Relaxed point defects in MgLa4Si3O13 (P63)

Each is one defect in a periodic cell, named by the atoms that it adds and removes. Nearby atoms may have rearranged, and its site needn't be the most stable one. Unless it was free, the lattice is the bulk crystal's, which may come from another functional.

Si in place of one O atom (La16Mg4O51Si13, charge +1, atomic moments summing to 0.5 μB), loosely relaxed in r2SCAN:
84
Lattice="9.5618 0 0 4.7809 8.2808 0 0 0 13.9768" pbc="T T T"
La 4.774 2.8 0.057
Mg 9.571 5.543 0.082
Si 9.595 0.068 0.167
O 3.267 1.002 0.397
O 7.071 2.305 0.397
O 4.017 5.07 0.391
O 8.679 4.19 1.522
O 11.159 5.411 1.566
O 8.88 6.987 1.57
Si 3.734 0.277 1.785
La 10.704 2.241 1.785
Si 7.483 3.114 1.761
Si 3.146 4.972 1.774
La 6.178 6.228 1.796
La 11.835 8.177 1.786
O 3.268 3.408 2.217
O 6.084 3.817 2.21
O 5.018 1.16 2.257
O 2.46 0.4 2.804
O 7.984 1.964 2.811
O 3.892 6.008 2.795
Mg 4.793 2.778 3.642
La 9.572 5.528 3.599
O 10.299 3.171 3.929
O 7.177 6.072 3.943
O 11.236 7.339 3.939
O 9.563 0.008 4.789
O 5.576 1.356 5.077
O 3.172 2.785 5.058
O 5.612 4.152 5.056
La 2.258 0.139 5.267
La 8.315 1.895 5.261
Si 11.231 3.362 5.271
Si 6.863 5.163 5.276
La 3.773 6.264 5.258
Si 10.604 8.045 5.281
O 8.281 4.451 5.627
O 11.132 4.946 5.614
O 9.28 7.17 5.625
O 10.48 2.411 6.37
O 6.412 6.288 6.374
O 11.803 7.859 6.379
La 4.777 2.754 7.058
Mg 9.556 5.516 7.093
O 3.071 0.913 7.421
O 7.214 2.197 7.41
O 4.037 5.148 7.402
O 14.335 8.27 8.36
O 8.715 4.136 8.545
O 11.158 5.471 8.532
O 8.775 6.924 8.555
La 10.593 2.023 8.748
Si 3.111 4.922 8.733
La 6.021 6.362 8.747
La 12.055 8.149 8.749
Si 3.718 0.233 8.765
Si 7.481 3.099 8.752
O 5.047 1.112 9.097
O 3.217 3.336 9.074
O 6.057 3.811 9.09
O 2.55 0.417 9.903
O 7.906 1.99 9.884
O 3.845 5.848 9.874
La 9.543 5.499 10.491
Mg 4.767 2.749 10.55
O 10.298 3.097 10.892
O 7.084 6.089 10.915
O 11.275 7.34 10.916
O 5.499 1.311 12.032
O 3.193 2.889 12.003
O 5.632 4.097 12.005
Si 11.219 3.356 12.211
Si 6.873 5.119 12.212
La 3.625 6.078 12.248
Si 10.568 8.008 12.232
La 2.421 0.083 12.335
La 8.215 2.012 12.294
O 4.759 8.236 12.393
O 8.31 4.394 12.459
O 9.244 7.099 12.526
O 11.074 4.947 12.556
O 10.521 2.491 13.396
O 11.62 7.757 13.44
O 6.598 6.114 13.458

Si in place of one O atom (La16Mg4O51Si13, charge +5, atomic moments summing to 0.5 μB), loosely relaxed in r2SCAN:
84
Lattice="9.5618 0 0 4.7809 8.2808 0 0 0 13.9768" pbc="T T T"
La 4.81 2.724 -0.001
Mg 9.504 5.392 0.169
O 2.544 0.562 0.262
O 7.186 2.195 0.392
O 4.064 5.06 0.376
O 4.89 0.875 1.538
O 11.094 5.299 1.541
O 8.505 6.782 1.541
Si 3.499 0.087 1.638
O 8.663 4.135 1.617
Si 3.114 4.976 1.712
Si 7.512 3.015 1.769
La 6.115 6.012 1.778
La 11.898 8.166 1.828
La 10.666 2.495 2.229
O 3.298 3.415 2.197
O 6.069 3.652 2.204
O 3.812 6.087 2.7
O 2.47 0.538 2.796
O 8.088 1.864 2.777
Mg 4.681 2.97 3.733
La 9.428 5.654 3.696
O 11.109 7.418 3.844
O 7.041 6.108 3.916
O 10.128 3.365 4.136
O 9.478 0.113 4.729
O 5.497 1.482 4.882
O 3.049 2.944 5.045
O 5.49 4.27 5.062
Si 10.497 8.178 5.18
La 2.177 0.224 5.255
La 8.232 1.954 5.321
Si 6.751 5.26 5.3
La 3.71 6.377 5.303
Si 11.149 3.513 5.44
O 9.163 7.318 5.509
O 8.16 4.57 5.7
O 11.043 5.091 5.766
O 6.279 6.422 6.344
O 11.693 8.014 6.281
O 10.427 2.482 6.463
La 4.738 2.833 7.028
Mg 9.518 5.523 7.138
O 3.151 0.974 7.313
O 7.146 2.225 7.413
O 4.008 5.173 7.428
O 14.219 8.264 8.314
O 8.9 6.933 8.488
Si 3.74 0.218 8.622
O 8.749 4.107 8.588
O 11.209 5.52 8.63
Si 7.451 3.138 8.731
La 6 6.376 8.703
La 11.953 8.146 8.697
La 10.513 1.979 8.755
Si 3.144 4.918 8.792
O 6.035 3.865 9.047
O 3.187 3.327 9.128
O 4.966 1.113 9.211
O 2.438 0.251 9.651
O 7.812 2.006 9.874
O 3.964 5.749 9.953
Mg 4.798 2.822 10.403
La 9.735 5.376 10.493
O 7.28 5.986 10.89
O 10.237 2.935 11.02
O 11.458 7.311 10.986
La 7.805 8.202 11.81
O 5.822 3.907 11.974
La 8.078 2.064 12.132
O 3.162 2.478 12.053
O 5.498 1.11 12.2
Si 11.298 3.228 12.207
Si 6.949 5.077 12.22
La 3.88 6.164 12.232
O 0.466 0.199 12.407
Si 10.83 7.87 12.376
O 11.365 4.803 12.47
O 8.373 4.387 12.629
O 9.555 6.916 12.745
O 6.424 6.136 13.332
O 12.069 7.798 13.436
O 10.512 2.492 13.581
Si 0.968 0.835 13.779

Si in place of one O atom (La16Mg4O51Si13, charge -1, atomic moments summing to 0.4 μB), loosely relaxed in r2SCAN:
84
Lattice="9.5618 0 0 4.7809 8.2808 0 0 0 13.9768" pbc="T T T"
Mg 9.591 5.486 0.021
O 7.273 2.083 0.303
O 3.075 0.884 0.395
O 3.964 5.147 0.357
O 9.518 0.079 1.183
O 6.222 4.042 1.44
O 8.91 4.061 1.375
Si 7.568 3.16 1.5
O 11.119 5.508 1.519
La 5.937 6.456 1.626
O 8.682 6.881 1.575
La 10.555 2.068 1.699
Si 3.076 4.974 1.714
Si 3.653 0.198 1.76
La 12.086 8.206 1.764
O 3.211 3.391 2.102
O 4.963 1.086 2.158
O 2.412 0.37 2.825
O 7.852 2.143 2.761
O 3.76 6.031 2.758
La 9.554 5.556 3.491
Mg 4.549 2.532 3.578
O 10.3 3.189 3.9
O 11.336 7.423 3.953
Si 6.149 4.597 4.094
O 9.298 0.201 4.774
O 8.958 7.532 4.851
O 3.166 2.705 5.025
O 5.698 1.457 5.067
Si 10.437 8.117 5.133
La 8.242 2.169 5.176
Si 11.266 3.4 5.216
La 3.75 6.372 5.222
La 2.073 0.33 5.282
O 11.338 4.987 5.466
O 8.756 4.963 5.811
Si 7.152 5.144 5.993
O 6.484 6.606 6.346
O 10.495 2.51 6.352
O 11.071 7.544 6.536
La 4.861 2.722 7.137
Mg 9.992 5.787 7.108
O 3.156 0.885 7.343
O 7.29 1.995 7.428
O 6.8 4.378 7.389
O 4.041 5.09 7.376
O 4.756 8.176 8.161
O 8.824 6.864 8.487
O 11.237 5.448 8.592
Si 3.732 0.168 8.692
La 10.473 1.959 8.738
Si 7.478 3.127 8.673
O 8.889 3.968 8.706
Si 3.162 4.844 8.744
La 6.021 6.287 8.766
La 12.073 8.132 8.75
O 3.217 3.255 9.043
O 5.035 1.04 9.106
O 6.077 3.546 9.423
O 2.528 0.314 9.793
O 8.006 1.886 9.793
O 3.906 5.741 9.886
La 9.555 5.429 10.499
Mg 4.786 2.644 10.598
O 10.336 3.071 10.883
O 7.145 6.005 10.879
O 11.256 7.304 10.899
O 4.794 8.23 11.685
O 5.522 1.279 12.03
O 3.197 2.762 11.996
La 8.335 1.849 12.137
O 5.589 4.118 12.102
La 2.268 0.099 12.185
Si 11.247 3.305 12.21
Si 6.851 5.124 12.228
La 3.752 6.223 12.221
Si 10.593 7.975 12.238
O 8.269 4.408 12.569
O 11.12 4.883 12.567
O 9.269 7.098 12.587
O 10.521 2.341 13.308
O 6.411 6.3 13.288
O 11.754 7.783 13.369
La 4.781 2.75 13.973

Si in place of one O atom (La16Mg4O51Si13, charge -3, atomic moments summing to 0.6 μB), loosely relaxed in r2SCAN:
84
Lattice="9.5618 0 0 4.7809 8.2808 0 0 0 13.9768" pbc="T T T"
Mg 9.582 5.486 0.044
O 7.247 2.069 0.264
O 3.92 5.086 0.329
O 3.1 0.893 0.371
O 9.525 0.024 1.132
O 8.898 4.018 1.332
O 6.219 4.02 1.373
Si 7.556 3.126 1.49
O 11.086 5.465 1.484
O 8.704 6.881 1.506
Si 3.669 0.185 1.732
La 10.522 2.017 1.72
Si 3.036 4.937 1.695
La 5.947 6.408 1.716
La 12.085 8.139 1.774
O 4.974 1.079 2.142
O 3.208 3.365 2.102
O 7.93 2.024 2.656
O 3.72 6.026 2.701
O 2.427 0.354 2.788
La 9.36 5.447 3.524
Mg 4.609 2.551 3.591
O 10.379 3.139 3.888
O 11.405 7.455 3.982
Si 6.223 4.553 4.147
O 9.38 0.163 4.702
O 8.971 7.53 4.811
O 3.203 2.722 5.04
O 5.677 1.438 5.074
La 8.216 2.282 5.071
Si 10.447 8.099 5.125
Si 11.294 3.405 5.224
La 3.819 6.357 5.173
La 2.092 0.322 5.256
O 11.343 4.982 5.509
O 8.723 5.019 5.911
Si 7.106 5.197 6.033
O 10.51 2.52 6.357
O 6.536 6.687 6.478
O 11.014 7.551 6.569
La 4.886 2.762 7.066
Mg 10.012 5.811 7.111
O 3.156 0.911 7.356
O 7.275 2.035 7.434
O 4.042 5.134 7.407
O 6.774 4.427 7.452
O 4.737 8.2 8.212
O 8.848 6.897 8.544
O 11.232 5.445 8.614
Si 3.734 0.202 8.702
La 10.465 1.976 8.705
Si 7.457 3.156 8.682
O 8.879 3.979 8.737
La 12.05 8.164 8.718
Si 3.163 4.851 8.758
La 6.008 6.311 8.797
O 3.217 3.262 9.046
O 5.037 1.072 9.118
O 6.085 3.574 9.481
O 2.534 0.348 9.815
O 7.989 1.895 9.8
O 3.895 5.725 9.926
La 9.553 5.437 10.499
Mg 4.768 2.646 10.579
O 10.332 3.064 10.879
O 7.14 6.027 10.909
O 11.253 7.313 10.878
O 4.794 8.229 11.685
O 5.514 1.279 12.012
O 3.194 2.766 11.98
La 8.329 1.85 12.125
O 5.584 4.13 12.112
La 2.255 0.092 12.21
Si 11.244 3.305 12.202
La 3.757 6.227 12.245
Si 10.591 7.978 12.217
Si 6.846 5.131 12.251
O 11.113 4.885 12.544
O 8.268 4.41 12.563
O 9.269 7.1 12.564
O 10.526 2.339 13.301
O 6.409 6.299 13.314
O 11.747 7.775 13.347
La 4.779 2.741 13.973

Si in place of one O atom (La16Mg4O51Si13, charge -5, atomic moments summing to 0.5 μB), loosely relaxed in r2SCAN:
84
Lattice="9.5618 0 0 4.7809 8.2808 0 0 0 13.9768" pbc="T T T"
Mg 9.706 5.468 0.084
La 4.941 2.814 0.16
O 6.834 4.461 0.337
O 3.095 0.882 0.435
O 7.346 2.057 0.366
O 4.035 5.082 0.455
O 4.907 8.188 1.113
O 9.185 3.943 1.318
Si 7.674 3.273 1.497
O 11.195 5.634 1.496
O 8.661 6.811 1.549
Si 3.784 0.14 1.702
La 10.572 1.955 1.765
Si 3.084 4.961 1.783
La 12.246 8.172 1.804
O 5.173 0.926 1.923
La 6.109 6.291 1.871
O 3.078 3.367 2.124
O 8.378 1.841 2.607
O 3.758 5.979 2.861
O 2.867 0.547 3.019
Si 6.307 3.765 3.189
Mg 4.326 2.216 3.597
La 9.494 5.474 3.574
O 10.264 3.147 3.99
O 11.198 7.404 3.968
O 9.432 0.134 4.874
La 8.122 2.138 5.044
O 3.076 2.77 5.128
Si 6.784 5.347 5.096
O 5.338 1.258 5.186
Si 11.151 3.383 5.338
La 3.838 6.279 5.276
Si 10.545 7.983 5.343
La 2.141 0.072 5.362
O 8.246 4.587 5.612
O 11.115 4.969 5.646
O 5.565 4.364 5.728
O 9.248 7.09 5.682
O 10.391 2.521 6.492
O 11.699 7.826 6.482
O 6.617 6.439 6.595
La 4.725 2.822 7.077
Mg 9.377 5.553 7.068
O 7.185 2.211 7.415
O 3.023 0.936 7.489
O 3.946 5.314 7.554
O 4.772 8.251 8.413
O 8.613 4.224 8.559
O 11.09 5.468 8.644
O 8.788 6.967 8.62
Si 7.439 3.125 8.737
Si 3.718 0.266 8.804
La 10.542 2.005 8.78
Si 3.044 4.94 8.844
La 6.042 6.329 8.849
La 12.074 8.139 8.769
O 5.043 1.139 9.149
O 3.171 3.339 9.087
O 6.011 3.787 9.148
O 2.557 0.427 9.941
O 7.933 2.035 9.856
O 3.799 5.777 10.029
La 9.491 5.542 10.594
Mg 4.821 2.793 10.653
O 10.376 3.182 10.861
O 11.19 7.379 10.886
O 7.135 5.994 11.05
O 9.537 0.055 11.632
O 3.255 2.83 12.004
O 5.586 1.347 12.074
O 5.659 4.089 12.068
La 8.364 1.915 12.247
Si 11.302 3.353 12.205
La 2.231 0.117 12.308
La 3.881 6.283 12.347
Si 10.638 8.041 12.271
O 8.438 4.452 12.486
O 11.193 4.92 12.608
Si 6.886 5.075 12.585
O 9.334 7.163 12.685
O 10.582 2.327 13.256
O 6.232 6.475 13.258
O 11.859 7.84 13.331

Si in place of one La atom (La15Mg4O52Si13, charge +1), loosely relaxed in r2SCAN:
84
Lattice="9.5618 0 0 4.7809 8.2808 0 0 0 13.9768" pbc="T T T"
Mg 9.582 5.578 0.034
O 7.185 2.442 0.345
O 3.937 4.973 0.309
O 3.116 0.942 0.54
O 9.032 4.17 1.447
Si 7.617 3.396 1.591
O 5.722 7.509 1.642
O 6.409 4.569 1.732
O 9.192 7.09 1.653
Si 3.865 0.311 1.844
La 1.171 1.842 1.845
Si 3.232 4.895 1.752
O 11.394 5.673 1.78
La 11.836 8.233 1.828
O 5.182 1.303 2.053
O 3.214 3.342 2.21
Si 5.833 6.062 2.314
O 7.811 2.26 2.772
O 4.259 5.712 2.809
O 2.972 0.697 3.162
La 9.598 5.488 3.511
Mg 4.398 2.469 3.738
O 6.755 6.128 3.717
O 10.326 3.052 3.902
O 11.263 7.376 3.98
O 9.431 -0.001 4.753
O 5.433 4.069 4.885
O 5.451 1.288 5.101
Si 6.665 5.096 5.058
La 8.203 1.933 5.171
O 3.066 2.763 5.221
O 8.108 4.409 5.186
Si 11.116 3.318 5.318
La 3.684 6.259 5.329
Si 10.5 7.987 5.313
La 2.132 0.137 5.362
O 9.162 7.087 5.537
O 11.008 4.915 5.616
O 6.328 6.178 6.233
O 10.333 2.386 6.403
O 11.605 7.739 6.491
La 4.747 2.747 7.085
Mg 9.658 5.626 7.164
O 7.196 2.225 7.317
O 3.995 5.135 7.406
O 3.048 0.904 7.459
O 4.794 8.246 8.238
O 8.726 4.201 8.404
O 8.837 6.956 8.549
Si 7.503 3.159 8.63
O 11.176 5.484 8.595
La 6.047 6.34 8.705
Si 3.735 0.244 8.802
La 10.564 1.992 8.814
Si 3.124 4.925 8.785
La 12.102 8.156 8.816
O 6.068 3.841 8.974
O 5.056 1.144 9.115
O 3.22 3.341 9.129
O 7.977 2.07 9.766
O 2.57 0.404 9.938
O 3.888 5.874 9.876
Mg 4.74 2.723 10.552
La 9.574 5.513 10.56
O 7.199 5.953 10.738
O 10.278 3.126 10.975
O 11.269 7.345 10.962
O 9.474 0.084 11.797
O 5.665 4.013 11.885
O 5.559 1.338 12.036
O 3.15 2.783 12.068
Si 6.819 5.135 12.11
La 8.262 2.001 12.179
La 2.189 0.074 12.349
Si 11.201 3.327 12.326
La 3.785 6.275 12.278
Si 10.598 8.039 12.284
O 8.251 4.507 12.58
O 9.27 7.164 12.624
O 11.075 4.911 12.68
O 6.198 6.278 13.066
O 10.499 2.339 13.452
O 11.744 7.898 13.467
La 4.785 2.788 13.919

Si in place of one La atom (La15Mg4O52Si13, charge +2, atomic moments summing to 0.9 μB), loosely relaxed in r2SCAN:
84
Lattice="9.5618 0 0 4.7809 8.2808 0 0 0 13.9768" pbc="T T T"
La 4.816 2.717 0.017
O 6.616 6.04 0.03
Mg 9.651 5.592 0.117
O 7.279 2.223 0.306
O 4.239 5.141 0.492
O 3.056 0.893 0.573
O 8.945 4.128 1.449
O 5.248 7.464 1.448
Si 7.62 3.201 1.57
O 11.352 5.609 1.616
Si 5.757 5.787 1.631
O 9.252 7.107 1.632
O 6.21 4.072 1.676
Si 3.224 4.927 1.776
La 11.864 8.177 1.805
Si 3.853 0.293 1.868
La 10.686 1.959 1.881
O 5.155 1.296 2.082
O 3.19 3.35 2.129
O 7.962 2.053 2.7
O 4.221 5.793 2.775
O 2.898 0.653 3.144
O 6.751 5.963 3.111
La 9.55 5.509 3.481
Mg 4.404 2.495 3.71
O 10.341 3.124 3.904
O 11.241 7.368 3.97
O 5.318 4.06 4.644
Si 6.541 5.115 4.573
O 9.408 0.097 4.699
O 7.961 4.39 4.845
O 5.438 1.297 5.105
La 8.169 1.98 5.147
O 3.046 2.77 5.228
Si 11.106 3.357 5.34
La 3.727 6.309 5.284
Si 10.489 7.991 5.306
La 2.102 0.162 5.363
O 9.155 7.09 5.568
O 10.984 4.939 5.678
O 6.218 6.218 5.753
O 10.297 2.416 6.407
O 11.597 7.766 6.492
La 4.748 2.789 7.044
Mg 9.71 5.697 7.203
O 7.161 2.327 7.345
O 4.067 5.189 7.439
O 3.054 0.935 7.47
O 4.86 8.2 8.266
O 8.687 4.277 8.476
O 11.202 5.529 8.633
O 8.766 6.96 8.629
Si 7.505 3.181 8.699
Si 3.733 0.281 8.813
La 10.585 2.026 8.785
Si 3.15 4.949 8.785
La 12.11 8.171 8.781
La 6.064 6.373 8.875
O 5.076 1.15 9.101
O 3.232 3.357 9.103
O 6.103 3.85 9.2
O 8.052 2.039 9.754
O 3.919 5.854 9.921
O 2.573 0.448 9.96
Mg 4.783 2.76 10.563
La 9.542 5.543 10.613
O 11.287 7.341 10.936
O 10.311 3.175 10.969
O 6.921 6.234 11.302
O 5.597 1.369 12.005
O 4.78 8.275 11.983
O 3.192 2.804 12.066
La 8.342 1.954 12.189
O 5.636 4.178 12.24
Si 11.24 3.355 12.314
La 3.742 6.246 12.268
Si 10.626 8.062 12.252
La 2.286 0.175 12.356
O 8.338 4.493 12.614
Si 6.869 5.179 12.566
O 9.289 7.197 12.594
O 11.159 4.937 12.694
O 10.537 2.376 13.436
O 11.757 7.862 13.422

Si in place of one Mg atom (La16Mg3O52Si13, charge +2), relaxed in r2SCAN:
84
Lattice="9.5618 0 0 4.7809 8.2808 0 0 0 13.9768" pbc="T T T"
La 4.782 2.759 0.072
Si 9.562 5.517 0.166
O 3.101 0.847 0.375
O 7.276 2.26 0.373
O 3.968 5.172 0.373
O 0.003 0.005 1.262
O 8.936 4.198 1.39
O 11.021 5.63 1.396
O 8.733 6.726 1.404
Si 3.76 0.099 1.66
Si 7.599 3.208 1.654
Si 2.988 4.977 1.658
La 10.635 1.946 1.824
La 5.93 6.385 1.824
La 12.129 8.241 1.826
O 5.075 0.994 2.013
O 3.109 3.392 2.015
O 6.171 3.907 2.005
O 2.619 0.24 2.823
O 8.05 2.155 2.819
O 3.674 5.901 2.819
La 9.561 5.522 3.648
Mg 4.779 2.761 3.657
O 10.32 3.174 3.918
O 7.151 6.04 3.919
O 11.214 7.352 3.919
O 14.337 8.28 4.681
O 5.564 1.364 5.025
O 3.181 2.787 5.022
O 5.599 4.138 5.02
La 2.257 0.105 5.284
La 8.339 1.908 5.282
Si 11.239 3.355 5.263
Si 6.846 5.152 5.262
La 3.739 6.268 5.28
Si 10.598 8.057 5.265
O 8.273 4.453 5.626
O 11.125 4.939 5.629
O 9.28 7.169 5.626
O 10.505 2.402 6.378
O 6.393 6.264 6.38
O 11.788 7.891 6.382
La 4.784 2.759 7.063
Mg 9.56 5.521 7.091
O 3.096 0.92 7.423
O 7.217 2.218 7.425
O 4.03 5.139 7.422
O 0.001 0.004 8.26
O 8.735 4.142 8.559
O 11.165 5.486 8.557
O 8.783 6.925 8.561
Si 3.748 0.241 8.763
La 10.587 2.023 8.779
Si 7.479 3.125 8.764
Si 3.115 4.915 8.762
La 6.02 6.386 8.78
La 12.082 8.157 8.783
O 5.076 1.118 9.108
O 3.214 3.328 9.111
O 6.057 3.839 9.107
O 2.573 0.414 9.9
O 7.917 2.022 9.902
O 3.847 5.853 9.896
La 9.561 5.519 10.463
Mg 4.78 2.761 10.583
O 10.293 3.268 10.998
O 7.249 6.011 10.995
O 11.143 7.277 11
O 4.781 8.278 11.655
O 5.191 1.163 12.119
O 3.193 3.194 12.113
O 5.943 3.926 12.116
La 2.223 0.125 12.266
La 8.346 1.855 12.265
La 3.778 6.296 12.262
Si 11.172 3.387 12.378
Si 6.911 5.194 12.378
Si 10.603 7.978 12.382
O 8.345 4.754 13.045
O 10.829 4.845 13.05
O 9.512 6.951 13.053
O 10.544 2.216 13.324
O 6.218 6.327 13.325
O 11.932 8.017 13.326
